Relaxed structures: F-43m AlAs(110) on P42/ncm AuBr(001)

3 cells of AlAs(110) on 4 of AuBr(001), with [001] along [110]; the film is strained by +4.4% and −1.6% in the plane and −1.2% along its normal. The learned potential PET-MAD placed the film on the substrate, for up to three pairs of terminations. DFT then relaxed up to 6 Å on each side of the interface, with the rest of the substrate held and the rest of the film rigid, and the same atoms of each slab alone.

The interface (27 Al, 27 As, 24 Au and 24 Br atoms), relaxed in r2SCAN+rVV10:
102
Lattice="4.1836 4.1836 0 -8.3673 8.3673 0 0 0 50.4" pbc="T T F"
Br 0.002 2.089 7.266
Br -4.181 6.273 7.266
Br 0.002 6.273 7.266
Br -4.181 10.457 7.266
Au -1.042 3.131 9.261
Au -3.136 5.225 9.259
Au 1.048 5.225 9.259
Au -5.226 7.314 9.261
Au -1.042 7.314 9.261
Au -7.319 9.409 9.259
Au -3.136 9.409 9.259
Au -5.226 11.498 9.261
Br -2.089 4.176 11.245
Br 2.095 4.176 11.245
Br -6.273 8.36 11.245
Br -2.089 8.36 11.245
Br 0 2.092 13.547
Br -4.184 6.276 13.547
Br 0 6.276 13.547
Br -4.184 10.459 13.547
Au -1.046 1.046 15.534
Au -3.138 3.138 15.534
Au 1.046 3.138 15.534
Au -5.23 5.23 15.534
Au -1.046 5.23 15.534
Au -7.321 7.321 15.534
Au -3.138 7.321 15.534
Au -5.23 9.413 15.534
Br -2.092 4.184 17.52
Br 2.092 4.184 17.52
Br -6.276 8.367 17.52
Br -2.092 8.367 17.52
Br 0.013 2.078 19.722
Br -4.198 6.276 19.831
Br -0.035 6.287 19.854
Br -4.164 10.421 19.867
Au 1.034 1.046 21.729
Au -1.041 3.115 21.707
Au 3.128 3.14 21.812
Au -3.137 5.205 21.788
Au 1.051 5.212 21.801
Au -5.248 7.32 21.811
Au -1.063 7.317 21.863
Au -3.133 9.39 21.872
Br -2.051 4.116 23.727
Br 2.098 4.195 23.812
Br -6.334 8.405 23.754
Br -2.088 8.353 23.883
As 0.587 2.448 26.918
As -2.19 5.26 26.974
As -4.97 8.033 26.962
Al 0.061 4.696 27.607
Al -2.721 7.509 27.623
Al -5.53 10.284 27.603
Al -0.332 1.524 29.015
Al -3.12 4.311 29.04
Al -5.914 7.106 29.035
As 1.409 6.05 29.105
As -1.375 8.852 29.122
As -4.175 11.632 29.102
As 0.682 2.538 31.063
Al 0.348 4.99 31.097
As -2.103 5.33 31.076
Al -2.446 7.78 31.102
As -4.896 8.122 31.073
Al -5.234 10.573 31.097
Al -0.348 1.511 33.062
Al -3.137 4.3 33.062
As 1.394 6.041 33.062
Al -5.926 7.089 33.062
As -1.395 8.83 33.062
As -4.184 11.619 33.062
As 0.697 2.554 35.041
Al 0.349 4.997 35.041
As -2.092 5.343 35.041
Al -2.44 7.786 35.041
As -4.881 8.133 35.041
Al -5.229 10.575 35.041
Al -0.348 1.511 37.02
Al -3.137 4.3 37.02
As 1.394 6.041 37.02
Al -5.926 7.089 37.02
As -1.395 8.83 37.02
As -4.184 11.619 37.02
As 0.68 2.536 39.011
Al 0.341 4.987 38.98
As -2.109 5.325 39.011
Al -2.448 7.776 38.98
As -4.898 8.114 39.011
Al -5.237 10.565 38.98
As 1.402 6.045 40.961
As -1.387 8.834 40.961
As -4.176 11.623 40.961
Al -0.337 1.516 41.059
Al -3.126 4.305 41.059
Al -5.915 7.094 41.059
Al 0.039 4.692 42.45
Al -2.75 7.481 42.45
Al -5.539 10.27 42.45
As 0.591 2.452 43.13
As -2.198 5.241 43.13
As -4.987 8.03 43.13

The strained slab of F-43m AlAs(110) alone (27 Al and 27 As atoms), relaxed in r2SCAN+rVV10:
54
Lattice="4.1836 4.1836 0 -8.3673 8.3673 0 0 0 30.24" pbc="T T F"
As 0.594 2.453 7.031
As -2.195 5.242 7.031
As -4.984 8.032 7.033
Al 0.042 4.693 7.71
Al -2.747 7.483 7.71
Al -5.537 10.271 7.711
Al -0.335 1.517 9.103
Al -3.124 4.306 9.102
Al -5.913 7.095 9.104
As 1.404 6.047 9.198
As -1.386 8.836 9.199
As -4.174 11.626 9.199
As 0.682 2.538 11.151
Al 0.344 4.989 11.181
As -2.108 5.327 11.151
Al -2.446 7.778 11.181
As -4.897 8.116 11.151
Al -5.234 10.567 11.181
Al -0.347 1.511 13.142
Al -3.136 4.3 13.142
As 1.395 6.041 13.142
Al -5.926 7.089 13.142
As -1.395 8.83 13.142
As -4.184 11.619 13.142
As 0.697 2.554 15.121
Al 0.35 4.997 15.121
As -2.092 5.344 15.121
Al -2.439 7.786 15.121
As -4.881 8.133 15.121
Al -5.228 10.575 15.121
Al -0.347 1.511 17.1
Al -3.136 4.3 17.1
As 1.395 6.041 17.1
Al -5.926 7.089 17.1
As -1.395 8.83 17.1
As -4.184 11.619 17.1
As 0.681 2.536 19.09
Al 0.342 4.987 19.06
As -2.108 5.325 19.09
Al -2.447 7.776 19.06
As -4.898 8.115 19.09
Al -5.236 10.565 19.06
As 1.402 6.045 21.041
As -1.387 8.834 21.041
As -4.176 11.623 21.041
Al -0.336 1.516 21.139
Al -3.125 4.305 21.139
Al -5.914 7.094 21.139
Al 0.04 4.692 22.53
Al -2.749 7.481 22.53
Al -5.538 10.27 22.53
As 0.592 2.452 23.209
As -2.197 5.241 23.209
As -4.986 8.03 23.209
